Relaxed structures from a DFT study of interstitial H in amorphous In-Ga-Zn oxide (In:Ga:Zn = 1:3:6)

They can include metastable forms and reference structures, such as a clean host or a free molecule. Learned potentials proposed many of the starting structures, and made any amorphous part.

A periodic cell (Ga21HIn7O84Zn42, charge +1), relaxed in r2SCAN:
155
Lattice="12.4301 0 0 0 12.4301 0 0 0 12.4301" pbc="T T T"
Ga 0.867 10.168 0.037
Zn 3.349 1.471 0.215
Ga 8.065 9.491 0.217
O 0.544 4.291 0.286
Zn 6.254 6.832 0.492
Ga 3.708 8.871 0.483
Zn 5.184 4.107 0.714
O 3.559 5.188 0.877
O 5.075 9.956 1.035
O 7.431 11.061 1.131
Ga 8.785 12.351 1.116
O 4.589 0.305 1.165
Zn 11.443 3.272 1.17
Ga 2.031 4.264 1.329
Zn 11.146 8.582 1.401
O 9.232 8.853 1.43
O 2.52 2.536 1.623
O 11.482 6.603 1.558
O 10.511 12.043 1.646
Zn 9.564 5.869 1.703
O 2.826 8.152 1.914
O 0.744 10.093 1.925
Zn 6.029 1.262 2.021
O 6.126 3.224 2.107
O 9.781 3.867 2.077
O 5.75 6.412 2.238
O 7.978 1.081 2.326
Zn 8.045 3.201 2.457
Zn 6.131 10.398 2.611
O 12.279 2.585 2.815
In 3.648 6.391 2.764
Zn 11.654 11.081 2.796
O 1.755 5.249 2.883
Zn 0.232 6.473 2.995
Zn 3.892 12.298 2.976
O 2.013 0.16 3.116
Ga 1.53 1.938 3.071
Ga 1.729 9.061 3.119
O 8.685 6.643 3.275
O 11.147 9.175 3.422
In 9.064 8.758 3.553
Zn 10.68 3.155 3.737
Ga 6.261 7.388 3.67
O 7.003 9.07 3.721
O 5.128 1.251 3.816
Zn 8.8 0.125 3.896
O 1.178 7.626 4.138
In 5.361 3.288 4.193
O 4.453 7.707 4.248
O 5.088 11.191 4.156
O 7.488 3.72 4.393
O 4.165 4.945 4.404
O 2.336 2.631 4.549
O 2.383 10.148 4.479
O 9.816 1.647 4.59
O 12.132 11.832 4.578
Zn 2.222 4.499 4.688
O 9.31 10.853 4.659
Ga 1.549 11.818 4.734
Zn 4.41 9.533 4.904
O 10.505 4.634 4.999
In 8.509 5.499 5.019
O 6.744 6.73 5.338
Ga 5.567 0.312 5.441
O 7.42 0.407 5.476
Zn 8.176 2.284 5.504
In 11.099 9.746 5.454
Zn 11.232 0.828 5.634
O 9.388 8.335 5.788
O 0.915 5.044 5.949
Zn 4.878 6.142 5.87
Zn 1.25 6.955 5.992
H 2.335 9.724 6.032
O 2.323 0.237 6.147
O 5.112 2.231 6.153
Zn 7.285 8.464 6.195
Zn 2.889 2.072 6.272
Ga 11.764 4.229 6.264
Zn 8.456 11.412 6.384
O 12.108 7.997 6.597
O 5.272 8.953 6.593
O 11.866 2.424 6.725
O 3.138 6.496 6.816
O 2.466 9.663 7.018
O 12.079 10.73 6.984
O 8.65 5.875 7.089
O 9.985 0.177 7.177
O 5.072 11.948 7.165
O 8.183 2.854 7.315
In 10.34 7.109 7.297
O 7.7 9.995 7.414
O 5.628 5.062 7.457
Zn 3.051 11.599 7.516
Zn 3.792 8.193 7.567
Ga 5.136 3.33 7.654
O 3.195 3.443 7.65
O 11.102 5.072 7.848
Zn 0.666 9.289 7.751
Zn 5.791 10.208 7.984
Ga 8.872 1.387 8.127
Zn 9.2 4.252 8.209
Ga 2.829 5.22 8.181
Ga 11.204 11.649 8.291
Zn 7.036 6.035 8.353
Ga 11.852 2.167 8.565
O 1.284 6.186 8.735
O 7.676 0.228 8.801
Zn 5.694 0.362 8.827
O 12.333 0.474 9.028
O 6.826 7.822 9.082
O 5.341 2.295 9.207
O 10.069 2.374 9.202
In 8.513 9.27 9.197
Ga 12.297 5.164 9.296
O 10.006 7.803 9.299
O 10.313 10.515 9.339
O 0.421 3.418 9.449
O 3.397 8.2 9.418
O 2.949 11.779 9.372
O 0.664 9.009 9.591
O 8.302 5.186 9.683
O 3.531 4.899 9.866
O 5.402 10.084 9.928
Ga 1.736 7.59 9.978
Zn 3.383 10.081 10.085
Zn 3.485 3.008 10.161
Zn 1.453 0.103 10.278
Zn 11.308 9.159 10.313
Ga 5.813 8.373 10.544
Zn 9.663 6.406 10.643
Zn 8.022 12.032 10.578
O 11.484 5.838 10.731
O 6.116 0.239 10.973
Ga 6.139 2.089 10.954
O 8.31 10.223 11.002
O 2.219 1.796 11.053
Zn 9.608 2.234 11.138
Zn 0.624 2.867 11.33
O 7.758 2.863 11.362
Ga 7.7 4.728 11.375
Zn 3.565 5.982 11.45
O 1.779 6.867 11.629
O 9.25 0.416 11.835
O 4.689 2.709 11.846
O 6.039 5.239 11.825
O 4.588 7.646 11.813
O 0.442 11.805 11.776
O 7.126 8.13 11.899
O 2.598 9.907 11.896
O 11.341 2.172 12.007
O 11.903 8.99 12.126
O 8.931 5.718 12.315
Zn 0.083 6.255 12.309
Zn 11.302 0.218 12.355
Zn 5.511 11.468 12.356

A periodic cell (Ga21HIn7O84Zn42, charge +1), relaxed in HSE06:
155
Lattice="12.4301 0 0 0 12.4301 0 0 0 12.4301" pbc="T T T"
Ga 0.869 10.179 0.049
Zn 3.349 1.484 0.222
Ga 8.076 9.495 0.218
O 0.555 4.285 0.292
Zn 6.243 6.823 0.486
Ga 3.713 8.876 0.484
Zn 5.189 4.101 0.712
O 3.567 5.19 0.875
O 5.065 9.968 1.043
O 7.439 11.058 1.127
Ga 8.786 12.348 1.121
O 4.595 0.319 1.175
Zn 11.456 3.259 1.179
Ga 2.042 4.27 1.33
Zn 11.149 8.582 1.391
O 9.238 8.864 1.431
O 2.517 2.545 1.631
O 11.499 6.611 1.55
Zn 9.587 5.856 1.694
O 10.504 12.036 1.659
O 2.84 8.154 1.918
O 0.738 10.083 1.933
Zn 6.028 1.275 2.043
O 6.125 3.232 2.123
O 9.783 3.857 2.072
O 5.745 6.436 2.243
O 7.977 1.069 2.328
Zn 8.048 3.189 2.468
Zn 6.14 10.388 2.61
O 12.284 2.586 2.823
In 3.658 6.394 2.758
Zn 11.649 11.079 2.818
O 1.775 5.264 2.874
Zn 0.245 6.474 2.993
Zn 3.899 12.302 2.978
O 2.021 0.17 3.121
Ga 1.532 1.941 3.074
Ga 1.74 9.064 3.117
O 8.726 6.63 3.279
O 11.132 9.178 3.435
In 9.069 8.731 3.543
Zn 10.677 3.152 3.735
Ga 6.236 7.4 3.681
O 7.018 9.058 3.715
O 5.125 1.262 3.835
Zn 8.803 0.125 3.908
O 1.169 7.643 4.133
In 5.377 3.293 4.203
O 4.442 7.713 4.246
O 5.101 11.195 4.153
O 7.491 3.723 4.401
O 4.178 4.939 4.395
O 2.394 10.158 4.467
O 9.819 1.644 4.592
O 2.316 2.634 4.557
O 12.147 11.841 4.585
Zn 2.229 4.5 4.677
O 9.313 10.851 4.671
Ga 1.557 11.822 4.73
Zn 4.404 9.542 4.91
O 10.482 4.613 5.011
In 8.507 5.502 5.013
O 6.743 6.727 5.327
Ga 5.572 0.31 5.44
O 7.418 0.411 5.481
Zn 8.185 2.286 5.508
In 11.072 9.73 5.455
Zn 11.231 0.825 5.639
O 9.384 8.328 5.784
O 0.886 5.05 5.9
Zn 4.875 6.131 5.871
Zn 1.228 6.949 5.98
H 2.323 9.731 6.014
O 2.331 0.234 6.144
O 5.117 2.246 6.157
Zn 7.289 8.469 6.182
Zn 2.897 2.072 6.265
Ga 11.755 4.228 6.261
Zn 8.456 11.416 6.387
O 12.088 7.986 6.593
O 5.265 8.947 6.594
O 11.865 2.429 6.731
O 3.133 6.487 6.816
O 2.448 9.663 6.994
O 12.031 10.711 6.98
O 8.648 5.884 7.076
O 9.982 0.181 7.184
O 5.079 11.953 7.163
O 8.204 2.849 7.316
In 10.33 7.109 7.296
O 7.705 9.991 7.417
O 5.625 5.066 7.468
Zn 3.051 11.596 7.515
O 3.194 3.452 7.648
Zn 3.768 8.194 7.556
Ga 5.125 3.34 7.656
Zn 0.651 9.29 7.731
O 11.098 5.076 7.84
Zn 5.796 10.198 7.979
Ga 8.882 1.39 8.136
Zn 9.195 4.261 8.196
Ga 2.842 5.224 8.189
Ga 11.191 11.646 8.292
Zn 7.037 6.042 8.362
Ga 11.848 2.159 8.563
O 1.285 6.165 8.73
O 7.688 0.239 8.813
Zn 5.721 0.385 8.805
O 12.328 0.466 9.016
O 6.843 7.827 9.104
O 5.348 2.303 9.205
O 10.076 2.36 9.21
In 8.518 9.271 9.191
Ga 12.295 5.154 9.283
O 9.996 7.806 9.282
O 10.301 10.523 9.346
O 3.366 8.195 9.402
O 2.917 11.75 9.366
O 0.403 3.411 9.451
O 0.642 8.985 9.565
O 8.303 5.18 9.68
O 3.533 4.9 9.871
O 5.389 10.073 9.916
Ga 1.716 7.581 9.963
Zn 3.372 10.065 10.09
Zn 3.497 3.011 10.171
Zn 1.448 0.107 10.28
Zn 11.308 9.17 10.309
Zn 9.669 6.395 10.626
Ga 5.835 8.392 10.559
Zn 8.018 12.022 10.588
O 11.489 5.839 10.712
Ga 6.147 2.088 10.95
O 6.123 0.244 10.978
O 8.291 10.206 10.991
O 2.221 1.802 11.054
Zn 9.613 2.217 11.14
Zn 0.619 2.864 11.331
O 7.761 2.863 11.355
Ga 7.714 4.723 11.374
Zn 3.556 5.999 11.448
O 1.769 6.865 11.612
O 9.249 0.407 11.843
O 4.701 2.703 11.845
O 6.06 5.23 11.837
O 4.588 7.66 11.802
O 0.455 11.818 11.798
O 7.113 8.146 11.928
O 2.593 9.902 11.906
O 11.342 2.165 12.019
O 11.896 9.027 12.124
O 8.941 5.715 12.306
Zn 0.084 6.233 12.296
Zn 11.307 0.217 12.381
Zn 5.513 11.486 12.375

A periodic cell (Ga21In7O84Zn42), relaxed in r2SCAN:
154
Lattice="12.4301 0 0 0 12.4301 0 0 0 12.4301" pbc="T T T"
Zn 5.521 11.457 0.047
Zn 3.344 1.451 0.268
O 0.538 4.291 0.297
Ga 8.084 9.497 0.268
Ga 3.684 8.87 0.504
Zn 6.226 6.848 0.574
Zn 5.163 4.103 0.758
O 3.553 5.207 0.902
O 5.027 9.943 1.138
Ga 8.759 12.344 1.145
O 4.543 0.277 1.248
Zn 11.459 3.247 1.206
O 7.403 11.05 1.175
Ga 2.025 4.278 1.34
Zn 11.215 8.608 1.373
O 9.306 8.909 1.451
O 2.515 2.555 1.641
O 11.511 6.618 1.556
Zn 9.617 5.835 1.704
O 10.495 12.05 1.661
O 0.59 9.995 1.833
O 2.736 8.115 1.869
Zn 5.992 1.238 2.083
O 9.766 3.823 2.085
O 6.089 3.205 2.155
O 5.698 6.494 2.324
O 7.951 1.069 2.358
Zn 8.018 3.184 2.498
Zn 6.031 10.366 2.749
In 3.593 6.421 2.817
Zn 11.597 11.063 2.831
O 12.299 2.644 2.88
O 1.746 5.224 2.915
Zn 0.22 6.446 3.023
O 1.964 0.205 3.143
Ga 1.552 1.981 3.118
Ga 1.649 9.05 3.065
Zn 3.836 12.224 3.072
O 8.832 6.604 3.295
O 11.167 9.163 3.487
In 9.094 8.706 3.561
Zn 10.654 3.145 3.763
Ga 6.094 7.506 3.776
O 7.043 9.071 3.76
Zn 8.781 0.109 3.926
O 5.116 1.204 3.868
O 1.191 7.607 4.133
In 5.304 3.253 4.237
O 4.322 7.788 4.303
O 2.332 10.232 4.26
O 5.011 11.132 4.302
O 7.457 3.702 4.424
O 4.176 4.965 4.446
O 9.789 1.641 4.616
O 2.449 2.654 4.563
O 12.088 11.846 4.589
Zn 2.241 4.512 4.742
O 9.318 10.846 4.687
Ga 1.504 11.807 4.755
O 10.481 4.612 5.033
In 8.48 5.494 5.017
Zn 4.007 9.552 5.2
O 6.72 6.715 5.331
Ga 5.56 0.241 5.481
O 7.415 0.381 5.506
Zn 8.139 2.266 5.536
In 11.106 9.738 5.5
Zn 11.207 0.824 5.659
O 9.382 8.328 5.815
O 0.897 5.063 5.948
Zn 4.9 6.106 5.942
Zn 1.287 6.98 6.002
O 2.298 0.22 6.17
O 5.117 2.206 6.198
Zn 7.305 8.479 6.194
Zn 2.903 2.031 6.306
Ga 11.761 4.223 6.275
Zn 8.47 11.396 6.408
O 12.132 8.006 6.609
O 5.363 8.871 6.635
O 11.87 2.417 6.741
O 3.161 6.467 6.86
O 2.711 9.638 6.929
O 12.14 10.737 6.987
O 8.647 5.867 7.096
O 9.988 0.162 7.221
O 5.089 11.923 7.215
O 8.187 2.829 7.348
In 10.363 7.093 7.288
O 5.648 5.026 7.516
O 7.736 9.999 7.465
Zn 3.064 11.493 7.483
Zn 3.842 8.174 7.627
Zn 0.926 9.343 7.579
Ga 5.144 3.292 7.702
O 3.201 3.421 7.683
O 11.103 5.055 7.864
Zn 5.812 10.176 7.99
Ga 8.86 1.36 8.174
Zn 9.196 4.244 8.213
Ga 2.854 5.195 8.221
Ga 11.245 11.62 8.3
Zn 7.052 6.034 8.384
Ga 11.848 2.148 8.581
O 1.3 6.151 8.748
Zn 5.613 0.296 8.925
O 7.633 0.252 8.872
O 12.355 0.462 9.037
O 10.073 2.349 9.235
O 6.871 7.792 9.174
In 8.535 9.255 9.235
O 5.323 2.264 9.266
Ga 12.309 5.14 9.306
O 10.021 7.771 9.289
O 10.335 10.489 9.332
O 3.013 11.8 9.366
O 0.422 3.392 9.47
O 3.46 8.149 9.487
O 0.733 9.016 9.451
O 8.306 5.157 9.709
O 3.546 4.876 9.912
Ga 1.749 7.593 9.947
O 5.429 10.072 9.947
Zn 3.407 10.073 10.065
Zn 3.496 2.986 10.214
Zn 11.381 9.096 10.191
Zn 1.49 0.088 10.269
Zn 9.678 6.384 10.64
Ga 5.827 8.37 10.598
Zn 7.992 12.003 10.618
O 11.493 5.811 10.736
Ga 6.145 2.066 11.003
O 8.342 10.207 11.041
O 6.095 0.214 11.057
O 2.221 1.775 11.095
Zn 9.609 2.221 11.17
Zn 0.623 2.85 11.356
O 7.757 2.857 11.4
Ga 7.71 4.726 11.414
Zn 3.559 6 11.472
O 1.777 6.875 11.603
O 0.415 11.77 11.728
O 9.23 0.407 11.862
O 4.696 2.689 11.901
O 6.066 5.245 11.912
O 4.597 7.645 11.867
O 2.604 9.914 11.884
O 11.345 2.147 12.042
O 7.116 8.143 11.987
O 11.929 8.895 12.018
O 8.972 5.703 12.324
Zn 0.09 6.277 12.301
Zn 11.289 0.183 12.36
Ga 0.842 10.122 12.387

A periodic cell (Ga21HIn7O84Zn42, charge -1), relaxed in r2SCAN:
155
Lattice="12.4301 0 0 0 12.4301 0 0 0 12.4301" pbc="T T T"
Ga 8.239 9.449 0.092
Zn 5.492 11.524 0.139
O 0.556 4.327 0.224
Ga 3.789 8.851 0.442
Zn 3.326 1.515 0.481
Zn 6.254 6.858 0.47
Zn 5.125 4.062 0.896
O 3.495 5.182 0.91
O 5.242 9.832 0.958
O 7.609 10.987 0.981
Zn 11.358 3.403 1.07
Ga 8.863 12.342 1.19
Zn 11.326 8.583 1.33
O 4.474 0.236 1.361
Ga 1.928 4.303 1.422
O 9.391 8.845 1.354
O 11.538 6.54 1.451
Zn 9.631 5.846 1.63
O 0.681 9.848 1.687
O 2.484 2.629 1.831
O 2.832 8.179 1.817
O 10.679 12.105 1.798
O 9.657 3.852 1.995
O 7.944 1.124 2.157
O 5.916 2.951 2.242
O 5.644 6.468 2.2
Zn 6.037 0.834 2.447
Zn 7.927 3.077 2.425
Zn 6.305 10.324 2.519
Zn 0.094 11.517 2.542
O 1.673 0.172 2.662
O 12.225 2.848 2.72
In 3.52 6.472 2.808
O 1.626 5.372 2.903
Ga 1.286 1.884 3.145
Zn 0.164 6.792 3.073
Ga 1.898 9.303 3.131
Zn 3.536 12.144 3.05
O 8.593 6.464 3.189
O 11.221 8.296 3.427
In 9.136 8.502 3.441
H 6.212 11.639 3.372
Zn 10.269 0.018 3.721
Zn 10.617 3.284 3.654
Ga 6.224 7.327 3.677
O 7.093 8.965 3.706
O 3.357 10.346 3.693
O 1.55 7.735 4.121
O 4.834 0.951 4.156
In 5.215 3.149 4.217
O 0.626 10.398 4.238
O 7.409 3.667 4.346
O 4.082 4.853 4.4
O 4.46 7.578 4.356
O 12.13 0.504 4.546
O 9.746 1.734 4.462
O 9.77 10.746 4.545
Zn 2.14 4.441 4.577
O 2.076 2.558 4.657
In 8.452 5.393 5.003
O 10.504 4.634 5.053
Zn 4.087 9.356 5.118
In 11.371 9.421 5.183
O 6.738 6.646 5.337
Zn 8.069 2.155 5.367
Ga 0.868 11.811 5.401
O 7.402 0.359 5.696
O 9.396 8.224 5.702
Ga 5.601 0.576 5.841
Zn 4.861 6.038 5.846
Zn 11.033 1.405 5.862
O 0.961 5.143 5.913
Zn 1.448 7.026 5.928
Zn 7.33 8.474 6.049
Zn 8.646 11.364 6.012
O 5.431 2.401 6.242
Ga 11.819 4.374 6.29
O 2.102 0.266 6.381
Zn 2.07 2.189 6.516
O 5.404 9.016 6.531
O 12.186 7.976 6.578
O 12.264 10.85 6.736
O 2.691 9.667 6.754
O 12.147 2.608 6.898
O 3.212 6.537 6.874
O 8.64 5.815 7.077
O 10.033 0.227 7.161
O 8.452 2.788 7.16
In 10.339 7.083 7.225
O 7.842 10.06 7.227
O 5.026 11.989 7.283
Zn 3.09 11.464 7.448
Zn 0.934 9.338 7.507
O 3.091 3.453 7.613
O 5.506 5.062 7.586
Zn 3.928 8.254 7.552
Ga 5.01 3.309 7.762
O 11.124 5.116 7.879
Zn 5.988 10.321 7.856
Ga 8.779 1.298 8.128
Ga 11.328 11.67 8.123
Zn 9.187 4.218 8.193
Ga 2.902 5.243 8.212
Zn 7.029 6.029 8.313
Ga 11.835 2.181 8.717
O 1.337 6.183 8.733
O 7.548 0.318 8.966
O 0.003 0.468 8.975
O 6.897 7.847 9.002
In 8.601 9.309 9.012
O 10.482 10.393 9.017
Zn 5.244 0.167 9.214
O 10.046 2.288 9.235
O 10.006 7.762 9.207
O 5.197 2.251 9.315
Ga 12.342 5.19 9.316
O 3.49 8.235 9.383
O 0.787 9.078 9.378
O 3.179 11.881 9.372
O 0.424 3.439 9.549
O 8.253 5.132 9.668
O 5.527 10.123 9.804
O 3.534 4.873 9.92
Ga 1.806 7.643 9.884
Zn 3.518 10.097 10.04
Zn 11.394 9.057 10.087
Zn 1.571 0.108 10.285
Zn 3.491 3.022 10.366
Ga 5.923 8.411 10.485
Zn 9.648 6.394 10.576
O 11.502 5.932 10.688
Zn 7.966 11.987 10.661
O 8.5 10.177 10.86
Ga 6.114 2.065 11.032
O 6.058 0.209 11.124
O 2.239 1.752 11.188
Zn 9.583 2.14 11.16
Zn 0.668 2.844 11.405
O 7.756 2.812 11.361
Ga 7.706 4.684 11.394
Zn 3.557 5.985 11.51
O 1.82 6.955 11.55
O 4.667 7.64 11.72
O 0.465 11.732 11.691
O 7.219 8.099 11.843
O 2.706 9.926 11.819
O 9.359 0.3 11.867
O 11.936 8.895 11.904
O 11.348 2.149 11.999
O 4.681 2.673 11.971
O 6.079 5.14 12.001
O 8.98 5.686 12.243
Zn 11.357 0.191 12.308
Zn 0.138 6.317 12.253
Ga 0.916 10.038 12.261

A periodic cell (Ga21HIn7O84Zn42, charge -1), relaxed in HSE06:
155
Lattice="12.4301 0 0 0 12.4301 0 0 0 12.4301" pbc="T T T"
Ga 8.236 9.452 0.098
Zn 5.484 11.535 0.148
O 0.563 4.322 0.231
Ga 3.794 8.854 0.443
Zn 3.332 1.525 0.478
Zn 6.244 6.848 0.463
Zn 5.135 4.05 0.886
O 3.507 5.18 0.901
O 5.241 9.838 0.954
O 7.614 10.989 0.983
Zn 11.379 3.372 1.085
Ga 8.863 12.341 1.193
Zn 11.314 8.589 1.322
O 4.475 0.245 1.367
Ga 1.942 4.312 1.415
O 11.547 6.552 1.445
O 9.381 8.85 1.361
Zn 9.648 5.823 1.615
O 0.69 9.859 1.696
O 2.48 2.636 1.819
O 2.843 8.18 1.818
O 10.673 12.104 1.807
O 9.667 3.836 1.987
O 7.942 1.116 2.156
O 5.637 6.498 2.205
O 5.921 2.962 2.256
Zn 7.936 3.063 2.438
Zn 6.033 0.847 2.458
Zn 6.322 10.315 2.514
Zn 0.108 11.522 2.565
O 1.679 0.185 2.68
O 12.236 2.852 2.74
In 3.53 6.475 2.793
O 1.652 5.383 2.89
Ga 1.302 1.896 3.142
Zn 0.169 6.8 3.064
Ga 1.899 9.303 3.13
Zn 3.544 12.141 3.057
O 8.619 6.435 3.184
O 11.209 8.307 3.423
In 9.135 8.456 3.433
H 6.171 11.625 3.386
Zn 10.263 0.016 3.729
Zn 10.615 3.287 3.655
Ga 6.196 7.343 3.689
O 7.106 8.953 3.704
O 3.349 10.344 3.698
O 1.537 7.744 4.115
O 4.842 0.966 4.171
In 5.239 3.155 4.226
O 0.622 10.395 4.253
O 7.418 3.664 4.357
O 4.099 4.843 4.394
O 4.44 7.572 4.358
O 9.749 1.738 4.463
O 12.12 0.489 4.556
Zn 2.152 4.446 4.565
O 9.779 10.757 4.577
O 2.081 2.566 4.654
In 8.446 5.394 4.997
O 10.492 4.633 5.057
Zn 4.061 9.347 5.13
In 11.36 9.426 5.169
O 6.734 6.642 5.322
Zn 8.082 2.153 5.383
Ga 0.852 11.806 5.413
O 7.401 0.358 5.694
O 9.391 8.217 5.688
Ga 5.61 0.586 5.849
Zn 4.856 6.027 5.843
Zn 11.029 1.398 5.867
O 0.943 5.144 5.88
Zn 1.435 7.019 5.917
Zn 7.331 8.477 6.04
Zn 8.645 11.369 6.032
O 5.441 2.409 6.246
Ga 11.811 4.378 6.283
O 2.089 0.26 6.381
Zn 2.089 2.183 6.503
O 5.401 9.005 6.534
O 12.167 7.982 6.559
O 12.251 10.85 6.746
O 2.686 9.663 6.763
O 12.125 2.62 6.898
O 3.208 6.528 6.873
O 8.638 5.827 7.061
O 10.036 0.235 7.179
O 8.465 2.786 7.17
In 10.33 7.092 7.21
O 7.846 10.051 7.241
O 5.029 11.991 7.282
Zn 3.092 11.467 7.44
Zn 0.916 9.337 7.497
O 3.097 3.455 7.611
O 5.505 5.062 7.594
Zn 3.917 8.245 7.556
Ga 5.012 3.312 7.762
Zn 5.987 10.313 7.849
O 11.123 5.134 7.864
Ga 8.793 1.308 8.147
Ga 11.324 11.672 8.131
Zn 9.186 4.234 8.175
Ga 2.911 5.242 8.213
Zn 7.029 6.037 8.317
Ga 11.833 2.182 8.709
O 1.341 6.168 8.726
O 7.562 0.343 8.984
O 0 0.473 8.971
O 6.912 7.851 9.021
In 8.608 9.311 9.017
O 10.473 10.412 9.039
Zn 5.201 0.159 9.226
O 10.057 2.289 9.243
O 10.004 7.771 9.184
O 5.195 2.249 9.309
Ga 12.338 5.191 9.299
O 3.469 8.225 9.381
O 0.775 9.057 9.364
O 3.171 11.866 9.371
O 0.404 3.443 9.547
O 8.256 5.131 9.661
O 5.514 10.113 9.796
O 3.535 4.874 9.919
Ga 1.792 7.633 9.876
Zn 3.509 10.079 10.046
Zn 11.398 9.064 10.085
Zn 1.569 0.117 10.287
Zn 3.509 3.023 10.368
Ga 5.941 8.423 10.497
Zn 9.653 6.385 10.553
O 11.51 5.947 10.665
Zn 7.961 11.981 10.664
O 8.476 10.166 10.858
Ga 6.125 2.054 11.013
O 6.048 0.205 11.118
O 2.24 1.763 11.184
Zn 9.589 2.126 11.161
O 7.759 2.81 11.342
Zn 0.662 2.849 11.399
Ga 7.719 4.677 11.386
Zn 3.551 5.999 11.503
O 1.81 6.949 11.539
O 4.67 7.65 11.713
O 0.473 11.737 11.701
O 2.703 9.92 11.826
O 9.356 0.293 11.873
O 7.213 8.107 11.861
O 11.932 8.926 11.908
O 11.353 2.139 12.007
O 4.701 2.662 11.963
O 6.103 5.131 12.01
O 8.993 5.675 12.226
Zn 0.133 6.299 12.243
Zn 11.355 0.184 12.319
Ga 0.918 10.048 12.274

A periodic cell (Ga21In7O84Zn42), relaxed in r2SCAN:
154
Lattice="12.4301 0 0 0 12.4301 0 0 0 12.4301" pbc="T T T"
Zn 5.39 11.545 0.05
Ga 8.262 9.476 0.124
O 0.543 4.327 0.247
Ga 3.649 8.778 0.376
Zn 3.269 1.51 0.47
Zn 6.251 6.835 0.472
Zn 5.081 4.081 0.873
O 3.474 5.202 0.925
O 5.04 9.894 0.871
Zn 11.347 3.432 1.104
O 7.511 10.976 1.074
Ga 8.798 12.336 1.25
O 4.454 0.237 1.356
Ga 1.916 4.312 1.442
Zn 11.305 8.582 1.382
O 9.371 8.896 1.424
O 11.51 6.537 1.483
Zn 9.588 5.889 1.68
O 0.658 9.856 1.71
O 2.493 2.638 1.836
O 2.795 8.157 1.833
O 10.618 12.092 1.836
O 9.65 3.89 2.04
O 7.864 1.124 2.203
O 5.633 6.526 2.214
Zn 5.954 1.035 2.257
O 5.906 3.045 2.253
Zn 6.245 9.924 2.263
Zn 7.94 3.097 2.477
Zn 0.087 11.523 2.58
O 1.678 0.171 2.659
O 12.234 2.846 2.745
In 3.52 6.47 2.838
O 1.621 5.366 2.933
Ga 1.304 1.886 3.146
Zn 0.158 6.784 3.097
Ga 1.903 9.297 3.144
Zn 3.528 12.12 3.062
O 8.514 6.534 3.237
O 11.198 8.274 3.467
In 9.113 8.575 3.523
Zn 10.632 3.282 3.683
Ga 6.252 7.306 3.72
O 7.014 9.036 3.695
O 3.412 10.31 3.683
Zn 10.251 12.41 3.762
O 4.977 0.796 4.071
O 1.544 7.734 4.146
In 5.22 3.138 4.242
O 0.653 10.386 4.259
O 7.404 3.659 4.385
O 4.085 4.84 4.417
O 4.469 7.555 4.393
O 9.746 1.722 4.458
O 12.118 0.467 4.554
O 2.145 2.53 4.649
Zn 2.142 4.422 4.598
O 9.757 10.694 4.569
In 8.451 5.398 5.039
O 10.493 4.637 5.075
Zn 4.077 9.323 5.157
In 11.403 9.396 5.208
Zn 8.078 2.124 5.377
O 6.738 6.651 5.386
Ga 0.864 11.797 5.428
O 7.427 0.312 5.684
O 9.361 8.211 5.748
Ga 5.628 0.519 5.822
Zn 11.029 1.392 5.868
O 0.962 5.114 5.94
Zn 4.847 6.024 5.871
Zn 1.439 7.003 5.942
Zn 8.66 11.318 6.074
O 5.353 2.335 6.219
Zn 7.322 8.396 6.213
Ga 11.806 4.37 6.317
O 2.107 0.255 6.382
Zn 2.078 2.174 6.516
O 12.18 7.952 6.606
O 5.397 8.986 6.585
O 2.686 9.655 6.768
O 12.258 10.83 6.752
O 12.131 2.597 6.906
O 3.194 6.514 6.903
O 8.628 5.812 7.114
O 10.025 0.207 7.164
O 8.434 2.771 7.172
In 10.33 7.077 7.266
O 7.828 10.039 7.291
O 5.026 11.967 7.278
Zn 0.934 9.319 7.53
Zn 3.086 11.456 7.459
O 3.075 3.441 7.62
O 5.531 5.026 7.571
Zn 3.907 8.228 7.582
Ga 4.991 3.291 7.744
O 11.108 5.102 7.907
Zn 5.967 10.309 7.897
Ga 8.777 1.281 8.139
Ga 11.318 11.652 8.136
Zn 9.172 4.202 8.21
Ga 2.85 5.221 8.228
Zn 7.016 6.001 8.362
Ga 11.825 2.167 8.726
O 1.305 6.173 8.773
O 7.534 0.302 8.96
O 12.426 0.454 8.971
O 10.463 10.387 9.034
O 6.893 7.826 9.063
In 8.589 9.302 9.077
Zn 5.242 0.184 9.19
O 9.992 7.752 9.25
O 5.182 2.251 9.307
O 10.035 2.259 9.256
Ga 12.313 5.173 9.353
O 3.462 8.234 9.407
O 0.758 9.069 9.396
O 3.162 11.893 9.379
O 0.406 3.422 9.57
O 8.261 5.114 9.701
O 5.5 10.124 9.842
O 3.509 4.849 9.924
Ga 1.78 7.643 9.914
Zn 3.479 10.104 10.029
Zn 11.374 9.054 10.111
Zn 1.535 0.095 10.293
Zn 3.456 2.997 10.36
Ga 5.887 8.414 10.519
Zn 9.635 6.386 10.619
O 11.475 5.89 10.739
Zn 7.95 12.01 10.669
O 8.514 10.21 10.911
Ga 6.092 2.088 11.021
O 6.041 0.229 11.107
O 2.202 1.74 11.198
Zn 9.561 2.134 11.182
Zn 0.628 2.834 11.432
O 7.736 2.812 11.39
Ga 7.693 4.682 11.421
Zn 3.532 5.955 11.504
O 1.809 6.97 11.589
O 4.638 7.608 11.727
O 0.406 11.75 11.71
O 2.612 9.903 11.781
O 9.292 0.305 11.933
O 7.155 8.178 11.92
O 11.878 8.89 11.938
O 11.307 2.156 12.046
O 4.656 2.659 11.98
O 6.048 5.141 11.98
O 8.905 5.746 12.295
Zn 0.119 6.324 12.286
Ga 0.841 10.055 12.277
Zn 11.304 0.199 12.365
